Relaxed point defects in MgIr2O4 (Fd-3m)

Each is one defect in a periodic cell, named by the atoms that it adds and removes. Nearby atoms may have rearranged, and its site needn't be the most stable one. Unless it was free, the lattice is the bulk crystal's, which may come from another functional.

O in place of one Ir atom (Ir23Mg12O49, charge +1), loosely relaxed in r2SCAN:
84
Lattice="-8.6639 -4.332 4.332 -4.332 4.332 8.6639 -4.332 8.6639 -4.332" pbc="T T T"
Ir -4.301 6.51 -2.178
O -6.372 6.56 -2.121
O -10.762 4.255 -0.104
O -4.394 6.619 -0.091
O -6.408 8.596 -0.104
Ir -2.145 2.187 0.037
Ir -8.674 4.351 -0.012
O -8.541 6.434 -0.001
Ir -6.476 6.514 -0.033
O -4.232 2.107 0.072
O -6.594 4.435 0.052
Mg -11.961 5.384 1.028
Mg -7.562 1.116 1.071
Mg -7.622 9.742 1.066
O -6.654 6.472 2.043
O -8.901 8.503 1.979
O -4.246 0.121 2.069
O -10.878 2.141 2.111
O -2.271 2.066 2.112
O -8.576 4.436 2.067
Ir -6.5 4.377 2.148
Ir -8.736 6.525 2.062
Ir -2.174 -0.003 2.15
Ir -10.778 0.056 2.208
Ir -4.338 2.197 2.155
O -6.415 2.31 2.245
O -13.099 4.26 2.23
O -4.422 4.281 2.246
O -10.834 6.582 2.155
O -8.671 -0.069 2.273
Mg -5.405 -1.051 3.21
Mg -9.707 3.302 3.28
Mg -5.489 7.604 3.305
O -9.054 6.387 3.979
O -11.025 8.485 4.09
O -4.417 2.289 4.233
O -6.407 4.269 4.234
Ir -10.966 6.508 4.249
O -8.73 -2.044 4.258
O -10.711 -0.071 4.314
Ir -8.64 0.028 4.346
Ir -6.493 2.199 4.321
Ir -13.01 4.354 4.315
Ir -4.334 4.366 4.324
O -6.565 0.123 4.369
O -8.571 2.103 4.422
O -10.934 4.42 4.414
O -13.031 6.433 4.446
O -8.473 10.934 4.522
O -6.314 8.904 4.58
O -8.172 6.967 4.971
Mg -11.919 1.109 5.42
Mg -11.926 9.734 5.375
Mg -7.388 5.336 5.609
O -10.971 6.46 6.328
O -8.625 0.114 6.42
O -6.577 2.078 6.416
O -12.939 4.432 6.392
O -4.266 4.434 6.411
Ir -6.53 0.008 6.462
Ir -8.672 2.193 6.5
Ir -10.844 4.369 6.487
Ir -13.037 6.511 6.511
O -10.747 2.3 6.577
O -8.759 4.256 6.588
O -15.124 6.565 6.62
O -13.097 8.59 6.587
O -6.305 6.66 6.678
O -8.4 8.919 6.696
Mg -9.668 7.582 7.454
Mg -9.795 -1.048 7.577
Mg -5.378 3.222 7.612
O -8.753 2.283 8.578
O -10.743 4.281 8.566
O -13.082 6.612 8.591
O -10.923 0.122 8.748
Ir -10.831 2.197 8.656
Ir -8.665 4.361 8.658
O -6.578 4.431 8.727
Ir -15.171 6.506 8.689
O -12.912 2.111 8.758
O -10.869 2.07 10.724
Ir -10.842 -0.001 10.821
Ir -12.947 2.19 10.845

O in place of one Ir atom (Ir23Mg12O49, charge -1), loosely relaxed in r2SCAN:
84
Lattice="-8.6639 -4.332 4.332 -4.332 4.332 8.6639 -4.332 8.6639 -4.332" pbc="T T T"
Ir -6.479 8.667 -2.174
Ir -4.275 6.509 -2.137
O -6.356 6.599 -2.058
O -3.939 4.6 -1.834
O -10.772 4.247 -0.087
O -4.423 6.594 -0.05
O -6.4 8.582 -0.078
O -4.217 2.086 0.027
Ir -2.126 2.168 -0.02
Ir -8.677 4.331 0.03
Ir -6.507 6.506 0.016
O -6.6 4.425 0.096
O -8.595 6.42 0.112
Mg -7.496 1.092 1.008
Mg -11.921 5.408 1.07
Mg -7.656 9.691 1.094
O -4.219 0.085 2.037
O -8.596 -0.131 2.118
O -10.837 2.142 2.127
O -2.203 2.086 2.062
Ir -4.296 2.173 2.118
O -8.545 4.449 2.114
O -6.63 6.455 2.109
O -8.932 8.539 2.06
Ir -10.714 0.05 2.186
O -6.371 2.289 2.186
O -4.395 4.246 2.221
O -13.078 4.281 2.247
Ir -6.482 4.366 2.16
Ir -8.708 6.53 2.228
O -10.801 6.549 2.324
Mg -5.35 -1.112 3.185
Mg -9.708 3.347 3.27
Mg -5.436 7.59 3.299
O -11.631 8.393 3.818
O -8.698 -2.065 4.203
Ir -8.622 0.017 4.205
O -6.515 0.123 4.234
O -4.399 2.24 4.203
O -10.67 -0.098 4.276
O -8.564 2.099 4.342
Ir -6.472 2.187 4.266
Ir -12.988 4.339 4.332
O -6.386 4.279 4.253
Ir -4.304 4.312 4.305
O -10.912 4.553 4.34
O -8.836 6.427 4.257
O -12.921 6.374 4.488
Ir -10.821 6.698 4.508
O -6.358 8.835 4.54
O -8.501 10.953 4.533
Mg -11.911 1.045 5.371
Mg -7.575 5.461 5.401
Mg -11.723 9.565 5.44
O -10.219 8.286 5.588
O -8.708 0.114 6.216
O -6.585 2.032 6.335
Ir -6.604 -0.053 6.353
Ir -8.659 2.162 6.435
O -12.914 4.361 6.411
O -4.268 4.377 6.387
O -10.729 2.202 6.53
O -8.733 4.247 6.549
Ir -10.83 4.285 6.465
O -11.001 6.276 6.513
Ir -15.169 8.622 6.494
Ir -13.04 6.441 6.559
O -15.137 6.535 6.617
O -6.363 6.635 6.555
O -13.116 8.524 6.628
Mg -9.736 7.706 7.413
Mg -9.602 -1.029 7.603
Mg -5.391 3.184 7.589
O -8.703 2.236 8.533
O -10.715 4.194 8.512
Ir -10.784 2.119 8.623
Ir -8.635 4.319 8.623
O -13.082 6.573 8.62
O -10.883 0.042 8.741
O -12.877 2.053 8.713
O -6.56 4.412 8.731
Ir -15.185 6.486 8.694
O -10.867 2.033 10.703
Ir -12.95 2.137 10.784

O in place of one Ir atom (Ir23Mg12O49, charge -3, atomic moments summing to 1.9 μB), loosely relaxed in r2SCAN:
84
Lattice="-8.6639 -4.332 4.332 -4.332 4.332 8.6639 -4.332 8.6639 -4.332" pbc="T T T"
Ir -4.265 6.529 -2.14
O -6.352 6.627 -2.042
O -4.035 4.581 -1.891
O -10.749 4.294 -0.051
O -6.402 8.618 -0.091
O -4.245 2.054 -0.014
Ir -2.166 2.134 -0.032
Ir -8.664 4.357 0.009
O -6.587 4.447 0.045
Ir -6.496 6.524 0.011
O -4.424 6.618 -0.034
O -8.583 6.443 0.095
Mg -7.578 1.013 1.002
Mg -11.86 5.475 1.138
Mg -7.585 9.759 1.071
O -4.249 0.045 2.028
Ir -2.16 0.007 2.144
O -10.825 2.103 2.125
Ir -4.327 2.14 2.071
O -2.236 2.095 2.057
O -6.397 2.217 2.078
Ir -6.493 4.318 2.109
O -8.559 4.454 2.098
O -6.579 6.395 2.1
O -8.737 8.607 2.073
O -8.646 -0.157 2.232
Ir -10.766 0.009 2.168
O -4.412 4.204 2.202
O -13.077 4.334 2.24
Ir -8.645 6.568 2.239
O -10.718 6.734 2.401
Mg -5.39 -1.115 3.222
Mg -9.685 3.289 3.254
Mg -5.449 7.575 3.285
O -10.671 9.826 3.877
Ir -6.507 2.104 4.181
O -4.418 2.195 4.154
O -6.422 4.177 4.183
O -8.725 -2.122 4.256
O -10.708 -0.127 4.263
Ir -8.633 -0.058 4.329
Ir -4.353 4.262 4.312
Ir -12.994 4.371 4.314
O -10.925 4.401 4.319
O -8.724 6.367 4.27
O -6.567 -0.023 4.374
O -8.577 2.035 4.355
O -12.895 6.457 4.445
Ir -10.726 6.547 4.501
O -6.276 8.843 4.502
O -8.393 11.029 4.566
Mg -11.948 1.007 5.33
Mg -7.555 5.359 5.409
Mg -11.817 9.7 5.395
O -10.613 8.215 5.5
O -6.614 2.177 6.153
O -8.568 0.07 6.414
Ir -8.667 2.137 6.444
Ir -10.864 4.188 6.445
O -4.307 4.333 6.393
O -12.94 4.36 6.398
Ir -6.406 0.166 6.54
O -8.779 4.203 6.535
O -10.952 6.162 6.509
Ir -12.996 6.46 6.532
Ir -15.201 8.63 6.522
O -10.755 2.073 6.556
O -15.086 6.571 6.617
O -6.408 6.576 6.559
O -13.144 8.555 6.611
Mg -9.825 7.72 7.271
Mg -9.717 -1.085 7.577
Mg -5.516 2.927 7.729
O -8.823 2.211 8.539
O -10.777 4.146 8.508
Ir -10.857 2.082 8.637
Ir -8.687 4.292 8.609
O -13.022 6.585 8.592
O -12.961 2.006 8.749
O -6.615 4.387 8.727
Ir -15.123 6.502 8.703
O -10.936 0.002 8.766
O -10.918 2.05 10.729
Ir -13.001 2.098 10.825

O in place of one Ir atom (Ir23Mg12O49, charge -5), loosely relaxed in r2SCAN:
84
Lattice="-8.6639 -4.332 4.332 -4.332 4.332 8.6639 -4.332 8.6639 -4.332" pbc="T T T"
Ir -4.275 6.557 -2.059
O -6.366 6.64 -2.009
O -3.978 4.663 -1.432
O -10.757 4.321 -0.089
O -6.452 8.659 -0.087
O -4.201 2.076 -0.007
Ir -2.116 2.112 -0.025
Ir -8.678 4.359 0.018
Ir -6.526 6.559 0.037
O -4.483 6.713 0.031
O -6.599 4.47 0.06
O -8.616 6.445 0.076
Mg -3.342 5.287 0.81
Mg -7.586 1.026 0.982
Mg -11.842 5.477 1.144
Mg -7.616 9.782 1.106
O -4.258 0.058 1.995
Ir -2.177 0.013 2.143
O -10.843 2.095 2.148
O -2.218 2.103 2.065
O -6.38 2.224 2.051
Ir -4.311 2.152 2.065
Ir -6.496 4.327 2.116
O -8.573 4.442 2.101
O -6.597 6.401 2.116
O -8.744 8.608 2.096
O -8.634 -0.162 2.169
Ir -10.767 0.008 2.228
O -4.417 4.213 2.152
O -13.107 4.391 2.229
Ir -8.661 6.564 2.247
O -10.73 6.726 2.435
Mg -5.366 -1.137 3.149
Mg -9.702 3.283 3.257
Mg -5.49 7.598 3.297
O -11.016 9.748 3.869
O -4.391 2.209 4.145
O -8.676 -2.135 4.226
O -6.496 0.008 4.25
Ir -6.478 2.114 4.16
O -6.403 4.192 4.191
O -10.604 -0.179 4.308
Ir -8.572 -0.068 4.27
O -8.543 2.022 4.282
O -10.986 4.348 4.304
Ir -4.337 4.275 4.276
Ir -13.036 4.424 4.311
O -8.697 6.279 4.254
O -12.878 6.509 4.461
O -6.313 8.828 4.527
Ir -10.683 6.515 4.568
O -8.462 11.034 4.593
Mg -7.53 5.344 5.427
O -10.161 8.165 5.595
Mg -11.545 9.435 5.601
O -6.625 2.194 6.144
O -8.569 0.083 6.337
O -4.24 4.363 6.328
Ir -8.701 2.144 6.384
Ir -10.906 4.191 6.416
O -12.983 4.377 6.401
Ir -6.439 0.155 6.468
O -10.806 2.07 6.456
O -8.816 4.216 6.505
Ir -13.003 6.47 6.547
O -10.977 6.175 6.584
O -15.104 6.596 6.62
O -6.386 6.557 6.574
O -13.088 8.557 6.618
Mg -9.713 7.647 7.388
Mg -9.666 -1.047 7.562
Mg -5.696 2.721 7.881
O -8.909 2.284 8.437
O -10.809 4.173 8.478
Ir -10.893 2.103 8.561
Ir -8.717 4.304 8.579
O -13.04 6.594 8.605
O -10.918 0.024 8.714
O -13.013 2.011 8.72
O -6.647 4.359 8.721
Ir -15.153 6.514 8.716
O -10.9 2.07 10.647
Ir -10.841 -0.011 10.811
Ir -12.985 2.097 10.788

O in place of one Ir atom (Ir23Mg12O49, charge -2, atomic moments summing to 0.9 μB), loosely relaxed in r2SCAN:
84
Lattice="-8.6639 -4.332 4.332 -4.332 4.332 8.6639 -4.332 8.6639 -4.332" pbc="T T T"
Ir -4.269 6.525 -2.147
O -6.351 6.62 -2.044
O -6.397 8.611 -0.092
O -4.248 2.059 -0.015
Ir -2.167 2.139 -0.034
O -10.753 4.282 -0.047
Ir -8.669 4.353 0.012
O -6.592 4.446 0.046
Ir -6.496 6.522 0.01
O -4.424 6.609 -0.047
O -8.586 6.44 0.111
Mg -7.569 1.016 1.006
Mg -11.861 5.48 1.139
Mg -7.583 9.759 1.06
O -4.245 0.047 2.029
Ir -2.156 0.004 2.144
O -10.83 2.104 2.12
Ir -4.327 2.143 2.071
O -2.235 2.09 2.055
O -6.397 2.225 2.08
Ir -6.493 4.322 2.11
O -8.565 4.472 2.102
O -6.581 6.403 2.101
O -8.752 8.591 2.062
O -8.661 -0.152 2.233
Ir -10.774 0.01 2.162
O -4.417 4.206 2.205
O -13.071 4.321 2.238
Ir -8.639 6.575 2.243
O -10.714 6.744 2.412
Mg -5.392 -1.116 3.22
Mg -9.686 3.289 3.253
Mg -5.439 7.572 3.288
O -10.656 9.822 3.87
Ir -6.51 2.107 4.179
O -4.421 2.194 4.154
O -6.423 4.179 4.181
O -8.727 -2.117 4.259
O -10.716 -0.119 4.254
Ir -8.638 -0.052 4.328
Ir -4.352 4.262 4.314
Ir -12.989 4.362 4.312
O -10.92 4.413 4.319
O -8.737 6.373 4.253
O -6.571 -0.024 4.382
O -8.579 2.04 4.354
O -12.874 6.448 4.445
Ir -10.719 6.549 4.516
O -6.301 8.845 4.506
O -8.394 11.004 4.568
Mg -11.941 1.015 5.35
Mg -7.554 5.357 5.408
Mg -11.823 9.705 5.391
O -10.618 8.21 5.499
O -6.61 2.181 6.151
O -8.551 0.071 6.417
Ir -8.662 2.138 6.442
O -4.305 4.334 6.398
O -12.937 4.355 6.395
Ir -6.397 0.179 6.54
Ir -10.863 4.186 6.45
O -8.779 4.203 6.533
O -10.951 6.161 6.515
Ir -12.997 6.453 6.532
Ir -15.2 8.624 6.522
O -10.745 2.078 6.564
O -15.088 6.561 6.619
O -6.414 6.584 6.555
O -13.141 8.546 6.615
O -8.372 8.913 6.722
Mg -9.827 7.713 7.291
Mg -9.715 -1.089 7.576
Mg -5.512 2.953 7.717
O -8.814 2.212 8.538
O -10.776 4.143 8.51
Ir -10.851 2.079 8.643
Ir -8.687 4.295 8.61
O -13.035 6.581 8.592
O -6.614 4.394 8.728
Ir -15.13 6.496 8.701
O -10.933 -0.002 8.769
O -12.954 2.007 8.753
O -10.923 2.041 10.735
Ir -13.003 2.1 10.828

O in place of one Ir atom (Ir23Mg12O49, charge -4, atomic moments summing to 0.9 μB), loosely relaxed in r2SCAN:
84
Lattice="-8.6639 -4.332 4.332 -4.332 4.332 8.6639 -4.332 8.6639 -4.332" pbc="T T T"
Ir -4.271 6.534 -2.103
O -6.364 6.635 -2.025
O -4.012 4.606 -1.642
O -10.757 4.305 -0.065
O -6.42 8.637 -0.089
O -4.236 2.048 -0.017
Ir -2.152 2.123 -0.027
Ir -8.673 4.36 0.013
Ir -6.508 6.539 0.024
O -4.45 6.661 0.002
O -6.598 4.459 0.054
O -8.6 6.446 0.094
Mg -7.588 1.007 0.984
Mg -11.858 5.474 1.137
Mg -7.591 9.771 1.082
O -4.255 0.044 2.018
Ir -2.166 0.008 2.142
O -10.833 2.096 2.141
Ir -4.325 2.139 2.062
O -2.233 2.099 2.063
O -6.395 2.212 2.055
Ir -6.497 4.318 2.11
O -8.567 4.453 2.102
O -6.589 6.394 2.113
O -8.743 8.61 2.067
O -8.63 -0.173 2.208
Ir -10.765 0.008 2.198
O -4.416 4.204 2.187
O -13.093 4.361 2.232
Ir -8.654 6.57 2.248
O -10.727 6.743 2.409
Mg -5.383 -1.125 3.198
Mg -9.7 3.285 3.252
Mg -5.455 7.579 3.29
O -10.783 9.833 3.852
O -4.413 2.193 4.146
O -8.71 -2.126 4.245
Ir -6.503 2.107 4.162
O -6.418 4.18 4.186
O -10.661 -0.151 4.292
Ir -8.608 -0.061 4.308
O -6.535 -0.016 4.335
O -8.57 2.034 4.33
Ir -4.35 4.259 4.301
Ir -13.01 4.393 4.31
O -10.943 4.39 4.313
O -8.711 6.345 4.274
O -12.89 6.484 4.446
Ir -10.716 6.553 4.517
O -6.259 8.826 4.51
O -8.424 11.031 4.573
Mg -11.975 0.981 5.251
Mg -7.547 5.356 5.417
Mg -11.753 9.631 5.448
O -10.449 8.226 5.518
O -6.612 2.196 6.134
O -8.558 0.073 6.388
Ir -8.671 2.135 6.42
Ir -10.879 4.187 6.436
O -4.297 4.323 6.378
O -12.953 4.368 6.397
Ir -6.41 0.173 6.519
O -10.768 2.065 6.52
O -8.791 4.202 6.526
O -10.963 6.17 6.526
Ir -12.999 6.464 6.537
Ir -15.197 8.631 6.512
O -15.094 6.576 6.622
O -6.395 6.562 6.57
O -13.132 8.559 6.61
Mg -9.802 7.705 7.304
Mg -9.703 -1.074 7.565
Mg -5.539 2.895 7.751
O -8.842 2.216 8.514
O -10.783 4.145 8.496
Ir -10.865 2.079 8.612
Ir -8.692 4.287 8.601
O -13.02 6.591 8.593
O -10.931 -0.001 8.75
O -12.971 1.998 8.738
O -6.624 4.376 8.724
Ir -15.131 6.501 8.717
O -10.908 2.051 10.702
Ir -12.993 2.089 10.811

Mg in place of one O atom (Ir24Mg13O47, charge +2), loosely relaxed in r2SCAN:
84
Lattice="-8.6639 -4.332 4.332 -4.332 4.332 8.6639 -4.332 8.6639 -4.332" pbc="T T T"
Ir -4.309 6.559 -2.118
Ir -6.469 8.698 -2.142
O -6.39 6.62 -2.041
O -4.419 6.63 -0.063
O -6.385 8.628 -0.078
Ir -2.152 2.182 0.025
O -10.832 4.371 0.038
Ir -6.51 6.546 0.044
O -4.214 2.089 0.088
Ir -8.677 4.385 0.051
Mg -12.893 4.465 0.125
O -6.617 4.463 0.119
O -8.593 6.464 0.168
Mg -7.563 1.1 1.091
Mg -7.55 9.795 1.095
Mg -11.384 5.896 1.644
O -4.196 0.098 2.07
O -10.899 2.123 2.116
O -2.243 2.102 2.101
O -8.603 4.498 2.139
O -6.634 6.444 2.118
Ir -10.814 0.037 2.205
Ir -4.324 2.185 2.177
O -6.4 2.289 2.242
O -12.966 4.381 2.179
Ir -6.523 4.365 2.205
Ir -10.793 8.51 2.224
O -8.734 -0.092 2.273
O -4.435 4.261 2.327
Ir -8.759 6.593 2.258
O -8.741 8.649 2.316
Mg -5.391 -1.076 3.258
Mg -9.729 3.267 3.289
Mg -5.414 7.611 3.262
O -10.744 -0.092 4.284
Ir -6.521 2.106 4.307
O -4.437 2.247 4.263
O -6.448 4.204 4.281
Ir -12.965 4.387 4.341
Ir -10.761 6.596 4.259
O -8.71 6.732 4.308
O -10.701 8.652 4.276
O -8.663 -2.182 4.35
Ir -8.655 -0.045 4.361
O -8.602 2.01 4.414
Ir -4.36 4.331 4.388
O -10.879 4.501 4.412
O -12.85 6.468 4.424
Ir -8.631 8.775 4.386
O -8.616 10.967 4.401
O -6.574 0.014 4.454
O -6.554 8.83 4.452
Mg -7.572 5.435 5.445
Mg -11.927 1.1 5.454
Mg -11.92 9.794 5.47
O -6.69 1.892 6.324
O -8.563 0.016 6.443
O -12.899 4.461 6.399
O -10.9 6.445 6.384
Ir -8.707 2.108 6.495
Ir -10.813 4.366 6.494
Ir -12.973 6.544 6.507
Ir -15.159 8.696 6.546
O -8.568 8.833 6.464
O -10.773 2.29 6.615
O -8.735 4.206 6.568
O -4.304 4.375 6.584
O -15.058 6.619 6.625
O -6.407 6.611 6.609
O -13.095 8.626 6.633
Mg -5.65 3.04 7.374
Mg -9.76 -1.072 7.628
Mg -9.756 7.614 7.604
O -8.753 2.248 8.579
O -10.684 4.263 8.58
O -13.079 6.626 8.597
Ir -10.838 2.187 8.689
Ir -8.625 4.331 8.657
O -6.422 4.375 8.713
Ir -15.134 6.558 8.705
O -10.946 0.101 8.816
O -12.929 2.09 8.8
O -10.914 2.101 10.772
Ir -12.991 2.182 10.863

Mg in place of one O atom (Ir24Mg13O47, charge -2), loosely relaxed in r2SCAN:
84
Lattice="-8.6639 -4.332 4.332 -4.332 4.332 8.6639 -4.332 8.6639 -4.332" pbc="T T T"
Ir -4.299 6.577 -2.179
O -6.385 6.613 -2.103
O -10.512 4.073 -0.306
Ir -8.527 4.236 -0.108
O -4.402 6.583 -0.085
O -6.413 8.604 -0.071
O -8.541 6.272 -0.009
Ir -6.491 6.512 0.037
O -4.242 2.075 0.109
Ir -2.17 2.183 0.065
O -6.458 4.439 0.097
Mg -12.062 4.68 0.575
Mg -7.599 9.775 1.039
Mg -7.553 1.094 1.093
O -8.569 4.303 1.934
Ir -9.834 6.196 1.918
O -10.871 2.105 2.003
O -4.295 0.095 2.139
O -6.348 6.404 2.054
Ir -10.685 8.651 2.125
Ir -10.788 0.032 2.208
Ir -2.207 0.019 2.203
O -2.288 2.109 2.153
Ir -4.385 2.187 2.188
Ir -6.529 4.393 2.178
Mg -12.256 6.579 2.19
O -8.71 -0.064 2.306
O -6.458 2.264 2.256
O -4.439 4.27 2.291
O -13.128 4.381 2.267
O -8.697 8.94 2.357
Mg -9.795 3.398 3.161
Mg -5.405 7.561 3.247
Mg -5.455 -1.176 3.419
O -12.899 6.451 4.168
O -10.617 8.544 4.239
O -10.744 -0.066 4.311
Ir -6.555 2.232 4.34
O -4.469 2.322 4.253
Ir -12.979 4.321 4.346
O -6.484 4.316 4.271
Ir -10.676 6.428 4.345
Ir -8.534 8.596 4.32
O -8.728 -2.158 4.426
Ir -8.645 0.012 4.364
O -6.583 0.179 4.397
O -8.632 2.079 4.425
Ir -4.405 4.399 4.359
O -10.911 4.363 4.516
O -6.489 8.698 4.482
O -8.437 11.41 4.466
O -8.773 6.692 4.876
Mg -11.965 1.097 5.443
Mg -11.806 9.729 5.356
Mg -7.545 5.394 5.557
O -6.659 2.314 6.4
O -12.888 4.392 6.415
O -4.209 4.454 6.443
Ir -12.941 6.459 6.404
O -13.013 8.534 6.429
O -8.514 8.849 6.426
O -8.576 -0.087 6.473
Ir -8.684 2.128 6.517
O -15.026 6.564 6.458
O -10.783 2.2 6.612
O -8.747 4.168 6.64
Ir -10.822 4.308 6.563
O -10.921 6.364 6.648
O -6.349 6.608 6.673
Mg -5.456 3.285 7.527
Mg -9.672 7.58 7.532
Mg -9.947 -0.982 7.677
O -13.033 6.413 8.442
O -8.749 2.229 8.599
Ir -15.099 6.434 8.572
O -11.034 0.167 8.701
Ir -10.843 2.197 8.694
O -10.718 4.249 8.651
Ir -8.659 4.321 8.712
O -6.586 4.438 8.776
O -12.915 2.144 8.855
Ir -10.767 -0.023 10.734
O -10.879 2.068 10.765
Ir -12.95 2.191 10.912

Mg in place of one O atom (Ir24Mg13O47, charge -4, atomic moments summing to 1.9 μB), loosely relaxed in r2SCAN:
84
Lattice="-8.6639 -4.332 4.332 -4.332 4.332 8.6639 -4.332 8.6639 -4.332" pbc="T T T"
O -6.432 6.632 -2.084
Ir -4.322 6.596 -2.136
O -10.699 4.331 -0.159
Ir -8.641 4.354 -0.11
O -8.646 6.441 -0.058
O -6.576 8.589 -0.07
Ir -2.195 2.148 -0.034
O -6.561 4.433 -0.01
Ir -6.562 6.506 -0.019
O -4.488 6.521 -0.042
O -4.273 2.09 0.054
Mg -7.626 1.108 1.031
Mg -11.994 5.308 1.085
Mg -7.588 9.855 1.076
O -8.547 4.381 1.887
Mg -8.7 6.543 1.929
O -2.285 2.115 2.045
O -6.597 6.374 2.027
Ir -10.831 0.038 2.144
O -10.886 2.146 2.104
Ir -4.356 2.174 2.13
Ir -6.502 4.309 2.091
O -8.759 -0.091 2.213
Ir -2.249 0.029 2.193
O -4.328 0.109 2.158
O -6.425 2.163 2.213
O -4.391 4.235 2.164
Ir -10.823 8.652 2.167
O -8.745 8.828 2.234
O -13.216 4.288 2.325
Mg -5.488 -1.08 3.224
Mg -5.541 7.523 3.241
Mg -9.67 3.524 3.329
Ir -11.11 6.345 3.434
O -6.229 4.157 4.107
O -10.553 9.505 4.068
O -8.774 -2.12 4.193
O -10.77 -0.108 4.216
O -4.407 2.246 4.188
Ir -8.685 -0.02 4.305
Ir -6.494 2.149 4.313
Ir -4.26 4.309 4.252
Ir -8.62 8.863 4.292
O -6.637 0.01 4.413
O -8.573 2.031 4.403
Ir -13.145 4.305 4.382
O -8.585 4.688 4.422
O -13.142 6.35 4.359
Ir -8.904 6.545 4.406
O -6.537 8.833 4.416
O -11.147 4.368 4.462
O -8.426 11.406 4.562
Mg -11.93 1.068 5.36
Mg -11.923 9.817 5.395
Mg -7.203 4.747 5.76
O -6.707 2.782 6.269
O -4.209 4.424 6.319
O -8.573 0.118 6.354
Ir -12.997 6.509 6.439
O -13.044 8.588 6.438
O -8.558 8.868 6.408
O -10.787 2.156 6.542
Ir -8.697 2.204 6.477
Ir -10.917 4.329 6.513
O -13.021 4.413 6.459
O -6.433 6.549 6.552
O -15.093 6.649 6.562
O -11.005 6.334 6.699
O -8.887 4.218 6.765
Mg -9.725 7.559 7.449
Mg -9.699 -1.078 7.48
Mg -5.668 2.857 7.859
O -13.051 6.589 8.509
Ir -10.865 2.161 8.618
O -8.811 2.265 8.581
O -10.828 4.224 8.609
O -10.822 0.091 8.683
O -12.942 2.066 8.684
Ir -8.76 4.329 8.733
Ir -15.131 6.601 8.667
O -6.675 4.4 8.775
O -10.937 2.121 10.688
Ir -10.812 0.039 10.768
Ir -13.018 2.148 10.775

Mg in place of one O atom (Ir24Mg13O47, charge +3, atomic moments summing to 1 μB), loosely relaxed in r2SCAN:
84
Lattice="-8.6639 -4.332 4.332 -4.332 4.332 8.6639 -4.332 8.6639 -4.332" pbc="T T T"
Ir -4.312 6.571 -2.118
Ir -6.467 8.697 -2.143
O -6.391 6.622 -2.023
O -4.43 6.632 -0.064
O -6.378 8.626 -0.079
Ir -2.148 2.186 0.023
O -10.833 4.389 0.043
O -4.205 2.09 0.086
Ir -8.68 4.386 0.057
Mg -12.893 4.461 0.12
O -6.627 4.462 0.125
Ir -6.517 6.546 0.057
O -8.608 6.46 0.188
Mg -7.558 1.098 1.085
Mg -7.544 9.799 1.092
Mg -11.392 5.875 1.635
O -4.19 0.092 2.068
O -10.904 2.133 2.112
O -2.239 2.098 2.096
O -8.617 4.51 2.146
O -6.658 6.442 2.134
Ir -10.816 0.049 2.2
Ir -4.323 2.18 2.175
O -6.397 2.289 2.246
O -12.964 4.397 2.179
Ir -6.53 4.363 2.209
Ir -10.791 8.483 2.228
O -8.736 -0.087 2.277
O -4.446 4.254 2.33
Ir -8.777 6.598 2.266
O -8.741 8.651 2.32
Mg -5.389 -1.08 3.253
Mg -9.73 3.263 3.29
Mg -5.414 7.616 3.263
Ir -10.751 6.601 4.241
O -8.662 -2.178 4.348
O -10.741 -0.084 4.279
Ir -6.53 2.095 4.308
O -4.449 2.246 4.261
O -6.449 4.189 4.284
Ir -12.961 4.387 4.337
O -8.702 6.745 4.315
O -10.697 8.654 4.277
Ir -8.654 -0.052 4.363
O -8.611 1.992 4.412
Ir -4.362 4.328 4.39
O -10.873 4.513 4.402
O -12.829 6.463 4.41
Ir -8.626 8.791 4.39
O -6.554 8.849 4.449
O -8.615 10.974 4.401
O -6.577 -0.007 4.468
Mg -7.567 5.432 5.448
Mg -11.933 1.1 5.459
Mg -11.924 9.799 5.475
O -6.688 1.864 6.328
O -8.551 -0.002 6.441
O -12.892 4.461 6.389
O -10.882 6.444 6.36
Ir -8.707 2.1 6.492
Ir -10.808 4.364 6.489
Ir -12.96 6.545 6.501
Ir -15.159 8.695 6.547
O -8.568 8.852 6.462
O -10.77 2.291 6.618
O -8.733 4.195 6.568
O -4.302 4.381 6.584
O -15.041 6.619 6.625
O -6.407 6.624 6.608
O -13.094 8.625 6.64
Mg -5.654 3.043 7.364
Mg -9.764 -1.077 7.63
Mg -9.752 7.617 7.604
O -8.755 2.249 8.572
O -10.681 4.257 8.572
O -13.079 6.63 8.587
Ir -10.841 2.182 8.691
Ir -8.622 4.33 8.655
O -6.423 4.385 8.712
Ir -15.134 6.57 8.704
O -10.949 0.095 8.822
O -12.93 2.088 8.805
O -10.92 2.096 10.775
Ir -12.993 2.183 10.864
